Relaxed structures from a DFT study of gaseous TaH3; name: tantalum trihydride

They can include metastable forms and fragments. An ion may have rearranged or come apart. Learned potentials proposed many of the starting structures.

The neutral form of TaH3 (3 H and 1 Ta atoms, triplet), relaxed in ωB97X-D3(BJ):
4
pbc="F F F"
Ta -0.004 0.01 -0.018
H -0.359 0.878 -1.562
H -1.221 -0.148 1.28
H 1.585 -0.74 0.301

The cation of TaH3 (3 H and 1 Ta atoms, charge +1, doublet), relaxed in ωB97X-D3(BJ):
4
pbc="F F F"
Ta -0.015 -0.345 -0.249
H -0.115 -0.837 1.406
H 1.475 0.491 -0.522
H -1.345 0.69 -0.636

The anion of TaH3 (3 H and 1 Ta atoms, charge -1, quartet), relaxed in ωB97X-D3(BJ):
4
pbc="F F F"
Ta -0.122 -0.307 -0.151
H -0.313 0.988 -1.471
H -1.216 -0.026 1.327
H 1.65 -0.655 0.295
